Relaxed structures: P4/mbm V3B2(100) on P-62m Pd2Ge(10-11)

5 cells of V3B2(100) on 2 of Pd2Ge(10-11), with [01-1] along [1-210]; the film is strained by +5.0% and +0.2% in the plane and −0.7% along its normal. The learned potential PET-MAD placed the film on the substrate, for up to three pairs of terminations. DFT then relaxed up to 6 Å on each side of the interface, with the rest of the substrate held and the rest of the film rigid, and the same atoms of each slab alone.

The interface (40 B, 24 Ge, 48 Pd and 60 V atoms), relaxed in r2SCAN+rVV10:
172
Lattice="6.6682 0 0 0 13.4895 0 0 0 35.84" pbc="T T F"
Pd 1.308 5.008 6.824
Pd 4.642 11.753 6.824
Pd 2.493 2.502 7.199
Pd 5.827 9.247 7.199
Ge 0.089 2.837 7.263
Ge 3.423 9.582 7.263
Ge 3.39 0.297 7.462
Ge 0.056 7.042 7.462
Pd 0.7 0.397 7.787
Pd 4.034 7.142 7.787
Ge 3.337 4.599 8.182
Ge 0.003 11.344 8.182
Pd 5.724 4.904 8.373
Pd 2.39 11.649 8.373
Pd 4.829 2.263 8.688
Pd 1.495 9.008 8.688
Pd 1.757 6.298 9.212
Pd 5.091 13.042 9.212
Pd 1.299 3.493 9.52
Pd 4.633 10.237 9.52
Pd 2.522 0.915 9.844
Pd 5.856 7.66 9.844
Ge 0.042 1.184 10.161
Ge 3.376 7.929 10.161
Pd 4.056 5.421 10.643
Ge 6.639 5.434 10.643
Pd 0.722 12.165 10.643
Ge 3.305 12.178 10.643
Ge 3.339 2.858 11.099
Ge 0.005 9.603 11.099
Pd 5.768 3.181 11.303
Pd 2.434 9.926 11.303
Pd 4.632 0.621 11.825
Pd 1.298 7.366 11.825
Pd 1.784 4.501 12.111
Pd 5.118 11.245 12.111
Pd 1.31 1.657 12.431
Pd 4.644 8.402 12.431
Pd 5.812 5.799 13.047
Ge 3.351 6.21 13.031
Pd 2.4 12.598 12.959
Ge 6.648 12.917 13.04
Ge 0.057 3.527 13.626
Pd 3.998 3.531 13.556
Pd 0.8 10.34 13.561
Ge 3.342 10.379 13.688
Ge 0.03 7.952 13.943
Ge 3.343 1.072 14.179
Pd 5.834 1.344 14.298
Pd 2.463 8.15 14.427
Pd 4.624 12.36 14.634
Pd 1.693 5.247 14.686
Pd 5.209 9.547 15.094
Pd 1.821 2.644 15.303
Pd 4.152 6.092 15.494
Ge 0.388 11.221 15.821
Pd 5.585 3.773 15.885
Ge 6.492 6.072 15.893
Pd 1.665 13.364 15.885
Pd 2.828 10.774 16.249
Ge 6.598 1.635 16.625
Ge 3.733 8.26 16.644
Pd 4.184 1.391 16.711
Ge 3.191 4.074 16.916
Pd 1.917 6.725 17.029
Pd 0.669 9.145 16.959
Pd 5.607 12.538 17.116
Ge 3.277 12.684 17.942
Pd 0.693 4.494 17.996
Pd 5.961 7.162 18.032
Pd 4.859 9.978 18.024
Pd 1.957 1.888 18.072
V 1.031 11.439 18.724
V 4.934 3.3 18.789
V 3.64 5.987 18.811
V 2.376 8.784 18.829
V 6.315 0.625 18.928
B 1.745 0.042 19.222
B 0.385 2.739 19.233
B 5.748 5.355 19.192
B 4.466 8.115 19.216
B 3.152 10.804 19.176
V 3.952 1.107 19.685
V 2.638 3.832 19.69
V 1.298 6.54 19.673
V 0.012 9.212 19.665
V 5.286 11.92 19.731
B 5.953 2.158 20.425
B 4.639 4.824 20.41
B 3.321 7.526 20.384
B 1.997 10.263 20.39
B 0.664 12.904 20.418
V 1.54 1.589 20.805
V 0.205 4.291 20.788
V 5.554 6.971 20.79
V 4.241 9.69 20.78
V 2.905 12.383 20.75
V 1.554 8.333 21.544
V 0.224 11.023 21.548
V 5.548 0.231 21.567
V 4.197 2.932 21.557
V 2.877 5.628 21.558
B 3.375 0.823 21.926
B 2.029 3.527 21.932
B 0.708 6.221 21.921
B 6.048 8.915 21.918
B 4.709 11.615 21.934
V 6.608 2.465 22.583
V 5.276 5.157 22.58
V 3.953 7.857 22.57
V 2.62 10.556 22.572
V 1.284 13.251 22.58
B 4.537 1.413 23.199
B 3.202 4.112 23.199
B 1.875 6.811 23.192
B 0.545 9.503 23.193
B 5.882 12.2 23.201
V 2.353 1.996 23.591
V 1.023 4.698 23.591
V 6.36 7.394 23.586
V 5.024 10.087 23.587
V 3.69 12.785 23.583
V 6.354 0.644 24.378
V 5.02 3.342 24.378
V 3.686 6.04 24.378
V 2.353 8.738 24.378
V 1.019 11.436 24.378
B 1.874 0.064 24.769
B 0.541 2.761 24.769
B 5.875 5.459 24.769
B 4.542 8.157 24.769
B 3.208 10.855 24.769
V 3.953 1.115 25.376
V 2.62 3.813 25.376
V 1.286 6.511 25.376
V 6.621 9.209 25.376
V 5.287 11.907 25.376
B 6.038 2.171 26.042
B 4.704 4.869 26.042
B 3.37 7.567 26.042
B 2.037 10.265 26.042
B 0.703 12.963 26.042
V 1.535 1.577 26.422
V 0.202 4.275 26.422
V 5.536 6.973 26.422
V 4.203 9.671 26.422
V 2.869 12.369 26.422
V 5.571 0.246 27.184
V 4.237 2.944 27.184
V 2.903 5.642 27.184
V 1.57 8.34 27.184
V 0.236 11.038 27.184
B 3.305 0.789 27.53
B 1.972 3.487 27.53
B 0.638 6.185 27.53
B 5.973 8.883 27.53
B 4.639 11.58 27.53
V 6.611 2.466 28.316
V 5.277 5.163 28.316
V 3.943 7.861 28.316
V 2.61 10.559 28.316
V 1.276 13.257 28.316
B 4.445 1.361 28.69
B 3.112 4.059 28.69
B 1.778 6.757 28.69
B 0.445 9.455 28.69
B 5.779 12.153 28.69
V 2.468 2.055 29.067
V 1.135 4.753 29.067
V 6.469 7.451 29.067
V 5.136 10.149 29.067
V 3.802 12.846 29.067

The strained slab of P4/mbm V3B2(100) alone (40 B and 60 V atoms), relaxed in r2SCAN+rVV10:
100
Lattice="6.6682 0 0 0 13.4895 0 0 0 24" pbc="T T F"
V 6.419 0.676 6.905
V 5.085 3.374 6.905
V 3.751 6.072 6.905
V 2.418 8.77 6.905
V 1.084 11.468 6.905
B 0.413 2.691 7.276
B 5.748 5.389 7.277
B 4.415 8.087 7.276
B 3.081 10.785 7.277
B 1.747 13.483 7.276
V 3.946 1.112 7.672
V 2.612 3.81 7.672
V 1.279 6.508 7.672
V 6.613 9.206 7.672
V 5.28 11.904 7.672
B 5.951 2.12 8.464
B 4.617 4.818 8.464
B 3.283 7.516 8.464
B 1.95 10.214 8.464
B 0.616 12.912 8.464
V 1.567 1.589 8.787
V 0.234 4.287 8.787
V 5.568 6.985 8.787
V 4.234 9.682 8.787
V 2.901 12.38 8.787
V 5.527 0.221 9.568
V 4.193 2.918 9.568
V 2.859 5.616 9.568
V 1.526 8.314 9.568
V 0.192 11.012 9.568
B 3.375 0.822 9.941
B 2.042 3.519 9.941
B 0.708 6.217 9.941
B 6.043 8.915 9.941
B 4.709 11.613 9.941
V 6.619 2.459 10.598
V 5.285 5.157 10.598
V 3.952 7.855 10.598
V 2.618 10.553 10.598
V 1.284 13.251 10.598
B 4.537 1.406 11.212
B 3.204 4.104 11.212
B 1.87 6.802 11.212
B 0.536 9.499 11.212
B 5.871 12.197 11.212
V 2.347 1.988 11.602
V 1.014 4.686 11.602
V 6.348 7.384 11.602
V 5.015 10.082 11.602
V 3.681 12.78 11.602
V 6.35 0.639 12.396
V 5.016 3.337 12.396
V 3.682 6.035 12.396
V 2.349 8.733 12.396
V 1.015 11.431 12.396
B 1.87 0.059 12.786
B 0.537 2.757 12.786
B 5.871 5.454 12.786
B 4.537 8.152 12.786
B 3.204 10.85 12.786
V 3.949 1.11 13.393
V 2.616 3.808 13.393
V 1.282 6.506 13.393
V 6.617 9.204 13.393
V 5.283 11.902 13.393
B 6.034 2.166 14.059
B 4.7 4.864 14.059
B 3.366 7.562 14.059
B 2.033 10.26 14.059
B 0.699 12.958 14.059
V 1.531 1.572 14.439
V 0.198 4.27 14.439
V 5.532 6.968 14.439
V 4.199 9.666 14.439
V 2.865 12.364 14.439
V 5.567 0.241 15.202
V 4.233 2.939 15.202
V 2.9 5.637 15.202
V 1.566 8.335 15.202
V 0.232 11.033 15.202
B 3.301 0.784 15.547
B 1.968 3.482 15.547
B 0.634 6.18 15.547
B 5.969 8.877 15.547
B 4.635 11.575 15.547
V 6.607 2.461 16.333
V 5.273 5.159 16.333
V 3.939 7.856 16.333
V 2.606 10.554 16.333
V 1.272 13.252 16.333
B 4.441 1.356 16.708
B 3.108 4.054 16.708
B 1.774 6.752 16.708
B 0.44 9.45 16.708
B 5.775 12.148 16.708
V 2.464 2.05 17.084
V 1.131 4.748 17.084
V 6.465 7.446 17.084
V 5.132 10.144 17.084
V 3.798 12.841 17.084

The interface (40 B, 24 Ge, 48 Pd and 60 V atoms), relaxed in r2SCAN+rVV10:
172
Lattice="6.6682 0 0 0 13.4895 0 0 0 35.84" pbc="T T F"
Pd 1.308 5.008 6.767
Pd 4.642 11.753 6.767
Pd 2.493 2.502 7.143
Pd 5.827 9.247 7.143
Ge 0.089 2.837 7.206
Ge 3.423 9.582 7.206
Ge 3.39 0.297 7.405
Ge 0.056 7.042 7.405
Pd 0.7 0.397 7.73
Pd 4.034 7.142 7.73
Ge 3.337 4.599 8.125
Ge 0.003 11.344 8.125
Pd 5.724 4.904 8.316
Pd 2.39 11.649 8.316
Pd 4.829 2.263 8.632
Pd 1.495 9.008 8.632
Pd 1.757 6.298 9.155
Pd 5.091 13.042 9.155
Pd 1.299 3.493 9.463
Pd 4.633 10.237 9.463
Pd 2.522 0.915 9.787
Pd 5.856 7.66 9.787
Ge 0.042 1.184 10.104
Ge 3.376 7.929 10.104
Pd 4.056 5.421 10.586
Ge 6.639 5.434 10.586
Pd 0.722 12.165 10.586
Ge 3.305 12.178 10.586
Ge 3.339 2.858 11.042
Ge 0.005 9.603 11.042
Pd 5.768 3.181 11.246
Pd 2.434 9.926 11.246
Pd 4.632 0.621 11.768
Pd 1.298 7.366 11.768
Pd 1.784 4.501 12.055
Pd 5.118 11.245 12.055
Pd 1.31 1.657 12.374
Pd 4.644 8.402 12.374
Pd 5.764 5.794 12.881
Pd 2.436 12.532 12.889
Ge 3.344 6.175 13.049
Ge 0.002 12.918 13.008
Pd 4.082 3.558 13.543
Pd 0.693 10.224 13.513
Ge 3.324 10.272 13.509
Ge 0.005 3.621 13.642
Ge 3.296 1.112 13.987
Ge 6.642 7.799 14.004
Pd 5.817 1.415 14.23
Pd 2.536 8.069 14.367
Pd 4.695 12.328 14.65
Pd 1.41 5.551 14.684
Pd 4.961 9.436 15.092
Pd 1.699 2.734 15.179
Pd 1.228 13.437 15.274
Pd 4.857 6.641 15.455
Pd 2.397 10.949 15.712
Ge 3.573 4.466 15.801
Ge 6.616 11.269 15.883
Pd 0.674 8.837 16.236
Pd 4.2 2.025 16.293
Pd 6.232 4.52 16.579
Ge 3.383 12.963 16.707
Ge 6.596 2.123 17.005
Ge 1.393 6.463 17.009
Ge 3.032 8.949 17.047
Pd 5.734 13.234 17.357
Pd 4.689 10.793 17.543
Pd 2.34 3.249 17.889
Pd 3.758 5.799 17.903
Pd 5.231 8.216 17.882
Pd 1.503 0.502 17.954
V 3.846 1.079 18.741
V 4.951 3.509 18.671
V 6.28 6.055 18.723
V 0.975 8.867 18.713
V 2.26 11.488 18.656
B 5.621 9.974 19.329
B 0.298 12.687 19.3
B 1.659 1.92 19.504
B 2.928 4.572 19.463
B 4.274 7.223 19.482
V 3.358 9.428 19.733
V 6.067 1.347 19.77
V 0.644 4.038 19.798
V 1.985 6.724 19.764
V 4.688 12.17 19.773
V 3.436 2.672 20.549
V 6.079 8.051 20.525
V 0.761 10.745 20.454
V 2.123 13.446 20.526
V 4.74 5.347 20.556
B 4.264 0.575 20.899
B 5.57 3.255 20.9
B 0.225 5.947 20.91
B 1.57 8.641 20.883
B 2.909 11.348 20.854
V 0.968 2.224 21.528
V 2.279 4.917 21.515
V 3.628 7.613 21.512
V 4.976 10.32 21.48
V 6.324 13.005 21.485
B 0.394 9.247 22.144
B 1.737 11.944 22.136
B 3.072 1.151 22.164
B 4.402 3.85 22.182
B 5.726 6.55 22.171
V 2.593 9.827 22.538
V 3.928 12.523 22.54
V 5.268 1.729 22.57
V 6.589 4.429 22.574
V 1.251 7.131 22.556
V 1.266 0.378 23.319
V 2.595 3.082 23.332
V 3.925 5.781 23.327
V 5.264 8.481 23.318
V 6.598 11.174 23.31
B 0.406 2.5 23.721
B 1.737 5.199 23.72
B 3.07 7.9 23.713
B 4.408 10.593 23.702
B 5.744 13.287 23.707
V 3.663 0.853 24.355
V 4.997 3.55 24.355
V 6.33 6.248 24.355
V 0.996 8.946 24.355
V 2.329 11.644 24.355
B 1.587 1.905 24.959
B 2.921 4.603 24.959
B 4.254 7.301 24.959
B 5.588 9.998 24.959
B 0.253 12.696 24.959
V 6.042 1.334 25.367
V 0.708 4.032 25.367
V 2.041 6.73 25.367
V 3.375 9.428 25.367
V 4.709 12.125 25.367
V 3.408 2.667 26.131
V 4.742 5.365 26.131
V 6.076 8.063 26.131
V 0.741 10.761 26.131
V 2.075 13.459 26.131
B 4.248 0.558 26.595
B 5.582 3.256 26.595
B 0.247 5.954 26.595
B 1.581 8.652 26.595
B 2.914 11.35 26.595
V 0.995 2.201 27.117
V 2.329 4.899 27.117
V 3.663 7.597 27.117
V 4.996 10.295 27.117
V 6.33 12.993 27.117
B 3.02 1.181 27.814
B 4.353 3.879 27.814
B 5.687 6.577 27.814
B 0.352 9.275 27.814
B 1.686 11.973 27.814
V 5.25 1.737 28.234
V 6.583 4.435 28.234
V 1.249 7.133 28.234
V 2.582 9.831 28.234
V 3.916 12.529 28.234
V 1.119 0.46 28.881
V 2.452 3.157 28.881
V 3.786 5.855 28.881
V 5.12 8.553 28.881
V 6.453 11.251 28.881
B 0.43 2.49 29.115
B 1.764 5.188 29.115
B 3.098 7.886 29.115
B 4.431 10.584 29.115
B 5.765 13.282 29.115

The strained slab of P4/mbm V3B2(100) alone (40 B and 60 V atoms), relaxed in r2SCAN+rVV10:
100
Lattice="6.6682 0 0 0 13.4895 0 0 0 24" pbc="T T F"
V 3.551 0.916 6.835
V 4.875 3.614 6.834
V 6.216 6.308 6.835
V 0.88 9.012 6.834
V 2.208 11.702 6.834
B 1.608 1.905 7.487
B 2.94 4.604 7.488
B 4.276 7.302 7.487
B 5.608 9.999 7.487
B 0.273 12.698 7.487
V 6.077 1.336 7.803
V 0.743 4.034 7.803
V 2.076 6.732 7.803
V 3.41 9.43 7.803
V 4.744 12.127 7.803
V 3.425 2.672 8.521
V 4.759 5.371 8.521
V 6.093 8.068 8.521
V 0.758 10.767 8.522
V 2.092 13.465 8.521
B 4.257 0.569 8.925
B 5.59 3.267 8.924
B 0.256 5.965 8.925
B 1.59 8.663 8.924
B 2.923 11.361 8.924
V 0.959 2.238 9.566
V 2.292 4.935 9.566
V 3.626 7.633 9.566
V 4.96 10.331 9.566
V 6.293 13.029 9.566
B 3.067 1.17 10.209
B 4.401 3.868 10.21
B 5.735 6.566 10.209
B 0.4 9.264 10.21
B 1.734 11.962 10.209
V 5.245 1.756 10.604
V 6.579 4.454 10.603
V 1.244 7.152 10.604
V 2.578 9.85 10.604
V 3.912 12.547 10.603
V 1.257 0.402 11.36
V 2.591 3.099 11.36
V 3.925 5.797 11.36
V 5.258 8.495 11.36
V 6.592 11.193 11.36
B 0.399 2.52 11.762
B 1.732 5.218 11.762
B 3.066 7.916 11.762
B 4.399 10.614 11.762
B 5.733 13.312 11.762
V 3.658 0.872 12.402
V 4.992 3.57 12.402
V 6.325 6.268 12.402
V 0.991 8.966 12.402
V 2.324 11.664 12.402
B 1.582 1.924 13.007
B 2.916 4.622 13.007
B 4.249 7.32 13.007
B 5.583 10.018 13.007
B 0.248 12.716 13.007
V 6.037 1.353 13.415
V 0.703 4.051 13.415
V 2.037 6.749 13.415
V 3.37 9.447 13.415
V 4.704 12.145 13.415
V 3.404 2.687 14.179
V 4.737 5.384 14.179
V 6.071 8.082 14.179
V 0.736 10.78 14.179
V 2.07 13.478 14.179
B 4.243 0.578 14.643
B 5.577 3.275 14.643
B 0.242 5.973 14.643
B 1.576 8.671 14.643
B 2.909 11.369 14.643
V 0.99 2.221 15.164
V 2.324 4.918 15.164
V 3.658 7.616 15.164
V 4.992 10.314 15.164
V 6.325 13.012 15.164
B 3.015 1.2 15.862
B 4.348 3.898 15.862
B 5.682 6.596 15.862
B 0.347 9.294 15.862
B 1.681 11.992 15.862
V 5.245 1.757 16.282
V 6.578 4.455 16.282
V 1.244 7.153 16.282
V 2.577 9.851 16.282
V 3.911 12.548 16.282
V 1.114 0.479 16.929
V 2.447 3.177 16.929
V 3.781 5.875 16.929
V 5.115 8.573 16.929
V 6.448 11.271 16.929
B 0.425 2.51 17.163
B 1.759 5.208 17.163
B 3.093 7.905 17.163
B 4.426 10.603 17.163
B 5.76 13.301 17.163

The interface (40 B, 24 Ge, 48 Pd and 60 V atoms), relaxed in r2SCAN+rVV10:
172
Lattice="6.6682 0 0 0 13.4895 0 0 0 35.84" pbc="T T F"
Pd 1.837 6.112 6.747
Pd 5.171 12.856 6.747
Pd 1.279 3.228 7.058
Pd 4.613 9.973 7.058
Pd 2.474 0.718 7.487
Pd 5.808 7.463 7.487
Ge 0.05 1.045 7.579
Ge 3.384 7.79 7.579
Ge 6.534 5.179 7.709
Ge 3.2 11.924 7.709
Pd 4.058 5.276 8.05
Pd 0.724 12.021 8.05
Ge 3.3 2.838 8.444
Ge 6.634 9.583 8.444
Pd 5.721 3.07 8.701
Pd 2.387 9.815 8.701
Pd 4.669 0.585 9.206
Pd 1.335 7.329 9.206
Pd 1.708 4.55 9.443
Pd 5.042 11.295 9.443
Pd 1.295 1.681 9.827
Pd 4.629 8.425 9.827
Pd 5.804 5.816 10.166
Pd 2.47 12.561 10.166
Ge 3.344 6.144 10.442
Ge 0.009 12.888 10.442
Pd 4.017 3.613 10.93
Ge 6.651 3.624 10.946
Pd 0.683 10.358 10.93
Ge 3.317 10.369 10.946
Ge 3.329 1.036 11.42
Ge 6.663 7.781 11.42
Pd 5.774 1.393 11.648
Pd 2.44 8.138 11.648
Pd 1.31 5.544 12.104
Pd 4.644 12.289 12.104
Pd 1.784 2.7 12.424
Pd 5.118 9.445 12.424
Pd 1.318 13.316 12.67
Pd 4.673 6.636 12.776
Pd 5.725 4.093 13.274
Pd 2.492 10.706 13.265
Ge 3.295 4.406 13.386
Ge 0.055 11.059 13.37
Pd 4.068 1.819 13.906
Pd 0.752 8.524 13.912
Ge 6.601 1.88 13.954
Ge 3.45 8.507 14.005
Ge 3.333 12.739 14.293
Ge 0.028 6.077 14.369
Pd 5.772 13.046 14.438
Pd 2.452 6.36 14.594
Pd 1.227 3.763 15.117
Pd 4.802 10.449 15.153
Pd 1.725 0.857 15.26
Pd 5.177 7.514 15.652
Pd 1.317 11.571 15.767
Pd 4.324 4.885 15.927
Ge 3.204 2.567 16.172
Ge 0.182 9.278 16.228
Pd 2.624 8.913 16.301
Ge 6.413 0.184 16.637
Pd 5.587 2.479 16.556
Pd 3.946 13.413 16.769
Ge 6.556 4.731 17.1
Pd 1.369 6.697 17.122
Ge 3.349 11.056 17.283
Ge 3.74 6.696 17.82
Pd 1.204 1.513 17.92
Pd 2.212 4.08 17.863
Pd 5 9.303 17.932
Pd 6.199 11.758 17.911
V 1.042 9.72 18.635
V 3.709 1.763 18.693
V 4.718 4.307 18.693
V 6.128 7.046 18.68
V 2.074 12.624 18.689
B 0.054 0.047 19.312
B 2.728 5.444 19.447
B 1.457 2.825 19.498
B 4.059 8.157 19.471
B 5.377 10.752 19.517
V 4.46 12.999 19.734
V 5.844 2.216 19.777
V 0.464 4.931 19.772
V 1.828 7.597 19.786
V 3.151 10.293 19.816
V 1.885 0.837 20.509
V 3.227 3.534 20.525
V 4.528 6.216 20.479
V 5.894 8.884 20.513
V 0.542 11.608 20.487
B 4.049 1.423 20.892
B 5.367 4.128 20.886
B 0.025 6.815 20.888
B 1.364 9.505 20.896
B 2.683 12.234 20.869
V 6.093 0.373 21.478
V 0.754 3.096 21.508
V 2.085 5.785 21.514
V 3.425 8.457 21.533
V 4.741 11.177 21.512
B 0.182 10.109 22.145
B 1.51 12.813 22.142
B 2.86 2.017 22.158
B 4.188 4.72 22.16
B 5.515 7.406 22.155
V 3.71 13.392 22.547
V 5.05 2.593 22.559
V 6.371 5.298 22.553
V 1.036 7.992 22.567
V 2.37 10.694 22.55
V 1.048 1.242 23.312
V 2.385 3.944 23.321
V 3.708 6.641 23.318
V 5.049 9.334 23.318
V 6.381 12.036 23.311
B 5.527 0.664 23.704
B 0.191 3.363 23.711
B 1.52 6.059 23.714
B 2.853 8.761 23.717
B 4.189 11.458 23.712
V 3.447 1.716 24.351
V 4.78 4.414 24.351
V 6.114 7.112 24.351
V 0.779 9.809 24.351
V 2.113 12.507 24.351
B 0.037 0.07 24.955
B 1.371 2.768 24.955
B 2.704 5.466 24.955
B 4.038 8.164 24.955
B 5.371 10.862 24.955
V 5.826 2.197 25.363
V 0.491 4.895 25.363
V 1.825 7.593 25.363
V 3.159 10.291 25.363
V 4.492 12.989 25.363
V 1.858 0.832 26.128
V 3.192 3.53 26.128
V 4.526 6.228 26.128
V 5.859 8.926 26.128
V 0.525 11.624 26.128
B 4.032 1.421 26.592
B 5.365 4.119 26.592
B 0.031 6.817 26.592
B 1.364 9.515 26.592
B 2.698 12.213 26.592
V 6.114 0.366 27.113
V 0.779 3.064 27.113
V 2.113 5.762 27.113
V 3.446 8.46 27.113
V 4.78 11.158 27.113
B 2.803 2.044 27.811
B 4.137 4.742 27.811
B 5.471 7.44 27.811
B 0.136 10.138 27.811
B 1.47 12.836 27.811
V 5.033 2.6 28.23
V 6.367 5.298 28.23
V 1.032 7.996 28.23
V 2.366 10.694 28.23
V 3.699 13.392 28.23
V 0.902 1.323 28.878
V 2.236 4.021 28.878
V 3.57 6.718 28.878
V 4.903 9.416 28.878
V 6.237 12.114 28.878
B 5.548 0.655 29.111
B 0.214 3.353 29.111
B 1.548 6.051 29.111
B 2.881 8.749 29.111
B 4.215 11.447 29.111
